Relaxed structures: Im-3m W(110) on Pnma CaSnO3(100)

6 cells of W(110) on 1 of CaSnO3(100), with [1-1-1] along [001]; the film is strained by +1.9% and +0.7% in the plane and −0.9% along its normal. The learned potential PET-MAD placed the film on the substrate, for up to three pairs of terminations. DFT then relaxed up to 6 Å on each side of the interface, with the rest of the substrate held and the rest of the film rigid, and the same atoms of each slab alone.

The interface (14 Ca, 42 O, 14 Sn and 36 W atoms), relaxed in r2SCAN+rVV10:
106
Lattice="5.5101 0 0 0 7.8854 0 0 0 44.8" pbc="T T F"
O 3.823 0.141 6.578
O 3.823 3.803 6.577
O 0.665 1.971 7.237
Ca 2.985 5.915 7.214
Sn 5.473 0.09 7.622
Ca 2.873 1.973 7.598
Sn 5.473 3.852 7.622
O 5.249 5.913 7.663
O 1.73 4.329 8.566
O 1.729 7.498 8.567
O 4.532 0.382 9.379
O 4.531 3.558 9.376
O 2.195 1.971 10.089
Ca 0.1 5.914 10.065
Sn 2.762 0.019 10.337
Sn 2.761 3.922 10.337
O 3.309 5.913 10.502
Ca 5.467 1.971 10.732
O 1.115 4.371 11.508
O 1.115 7.458 11.508
O 3.842 0.425 12.062
O 3.842 3.517 12.062
Ca 2.678 5.914 12.897
O 0.57 1.971 12.985
Sn 0 0 13.203
Sn 0 3.943 13.203
O 4.94 5.914 13.42
Ca 2.832 1.971 13.509
O 1.668 4.368 14.344
O 1.668 7.46 14.344
O 4.423 0.425 14.903
O 4.423 3.517 14.903
Ca 0.077 5.914 15.738
O 2.185 1.971 15.826
Sn 2.755 0 16.044
Sn 2.755 3.943 16.044
O 3.325 5.914 16.262
Ca 5.433 1.971 16.35
O 1.087 4.368 17.185
O 1.087 7.46 17.185
O 3.842 0.425 17.744
O 3.842 3.517 17.744
Ca 2.678 5.914 18.579
O 0.57 1.971 18.668
Sn 0 0 18.885
Sn 0 3.943 18.885
O 4.94 5.914 19.103
Ca 2.832 1.971 19.192
O 1.668 4.368 20.026
O 1.668 7.46 20.026
O 4.415 0.42 20.559
O 4.42 3.524 20.552
O 2.236 1.973 21.509
Ca 0.123 5.9 21.471
Sn 2.775 3.96 21.712
Sn 2.763 7.869 21.711
Ca 5.442 1.969 21.907
O 3.381 5.916 21.887
O 1.237 4.448 23.028
O 1.191 7.373 22.972
O 3.969 3.558 23.324
O 3.915 0.357 23.376
O 0.685 1.963 23.976
Ca 2.815 5.933 24.181
Ca 2.8 2 24.52
Sn 0.019 0.089 24.637
Sn 0.03 3.827 24.657
O 5.095 5.906 24.983
O 2.765 4.261 25.919
O 2.454 7.626 25.892
W 4.374 3.33 27.228
W 0.745 0.674 27.256
W 3.573 0.686 27.325
W 1.558 3.35 27.318
W 2.539 5.954 27.309
W 5.307 5.96 27.257
W 2.566 2.009 29.443
W 0.724 4.633 29.449
W 5.321 2.007 29.483
W 3.481 4.628 29.467
W 1.637 7.272 29.468
W 4.394 7.263 29.452
W 0.722 0.69 31.674
W 3.476 0.69 31.681
W 1.644 3.322 31.683
W 4.401 3.321 31.673
W 2.562 5.947 31.674
W 5.316 5.949 31.686
W 2.562 2.005 33.887
W 5.316 2.005 33.887
W 0.725 4.634 33.887
W 3.48 4.634 33.887
W 1.643 7.262 33.887
W 4.398 7.262 33.887
W 0.727 0.69 36.096
W 3.482 0.69 36.096
W 1.645 3.318 36.096
W 4.4 3.318 36.096
W 2.563 5.947 36.096
W 5.318 5.947 36.096
W 2.563 2 38.224
W 5.318 2 38.224
W 0.726 4.629 38.224
W 3.481 4.629 38.224
W 1.645 7.257 38.224
W 4.4 7.257 38.224

The slab of Pnma CaSnO3(100) alone (14 Ca, 42 O and 14 Sn atoms), relaxed in r2SCAN+rVV10:
70
Lattice="5.5101 0 0 0 7.8854 0 0 0 32" pbc="T T F"
O 3.823 0.141 6.531
O 3.823 3.803 6.53
O 0.665 1.971 7.19
Ca 2.985 5.915 7.167
Sn 5.473 0.09 7.575
Ca 2.873 1.973 7.551
Sn 5.473 3.852 7.575
O 5.249 5.913 7.617
O 1.73 4.329 8.519
O 1.729 7.498 8.52
O 4.532 0.382 9.332
O 4.531 3.558 9.329
O 2.195 1.971 10.042
Ca 0.1 5.914 10.018
Sn 2.762 0.019 10.29
Sn 2.761 3.922 10.291
O 3.309 5.913 10.455
Ca 5.467 1.971 10.685
O 1.115 4.371 11.461
O 1.115 7.458 11.461
O 3.842 0.425 12.015
O 3.842 3.517 12.015
Ca 2.678 5.914 12.85
O 0.57 1.971 12.938
Sn 0 0 13.156
Sn 0 3.943 13.156
O 4.94 5.914 13.373
Ca 2.832 1.971 13.462
O 1.668 4.368 14.297
O 1.668 7.46 14.297
O 4.423 0.425 14.856
O 4.423 3.517 14.856
Ca 0.077 5.914 15.691
O 2.185 1.971 15.78
Sn 2.755 0 15.997
Sn 2.755 3.943 15.997
O 3.325 5.914 16.215
Ca 5.433 1.971 16.303
O 1.087 4.368 17.138
O 1.087 7.46 17.138
O 3.842 0.425 17.697
O 3.842 3.517 17.697
Ca 2.678 5.914 18.532
O 0.57 1.971 18.621
Sn 0 0 18.838
Sn 0 3.943 18.838
Ca 2.832 1.971 19.145
O 4.94 5.914 19.056
O 1.668 4.368 19.98
O 1.668 7.46 19.98
O 4.395 0.426 20.533
O 4.395 3.516 20.533
Ca 0.048 5.914 21.305
O 2.206 1.971 21.538
Sn 2.75 3.964 21.705
Sn 2.751 7.864 21.705
Ca 5.409 1.972 21.975
O 3.316 5.914 21.957
O 0.976 4.317 22.657
O 0.976 7.511 22.658
O 3.785 0.386 23.474
O 3.785 3.557 23.474
O 0.261 1.972 24.376
Sn 0.044 4.03 24.413
Sn 0.044 7.799 24.414
Ca 2.649 5.915 24.463
Ca 2.534 1.972 24.841
O 4.871 5.915 24.787
O 1.687 4.081 25.46
O 1.687 7.749 25.46

The strained slab of Im-3m W(110) alone (36 W atoms), relaxed in r2SCAN+rVV10:
36
Lattice="5.5101 0 0 0 7.8854 0 0 0 24" pbc="T T F"
W 0.731 0.664 6.545
W 3.486 0.664 6.545
W 1.65 3.293 6.545
W 4.405 3.292 6.545
W 2.568 5.921 6.545
W 5.323 5.921 6.545
W 2.567 1.979 8.672
W 5.322 1.979 8.672
W 0.73 4.607 8.672
W 3.485 4.607 8.672
W 1.648 7.236 8.672
W 4.404 7.236 8.672
W 0.73 0.665 10.907
W 3.485 0.665 10.907
W 1.648 3.293 10.907
W 4.403 3.293 10.907
W 2.566 5.922 10.907
W 5.321 5.922 10.907
W 2.566 1.98 13.11
W 5.321 1.98 13.11
W 0.73 4.608 13.11
W 3.485 4.608 13.11
W 1.648 7.237 13.11
W 4.403 7.237 13.11
W 0.731 0.664 15.319
W 3.486 0.664 15.319
W 1.65 3.293 15.319
W 4.405 3.293 15.319
W 2.568 5.921 15.319
W 5.323 5.921 15.319
W 2.568 1.975 17.446
W 5.323 1.975 17.446
W 0.731 4.603 17.446
W 3.486 4.603 17.446
W 1.649 7.232 17.446
W 4.404 7.232 17.446
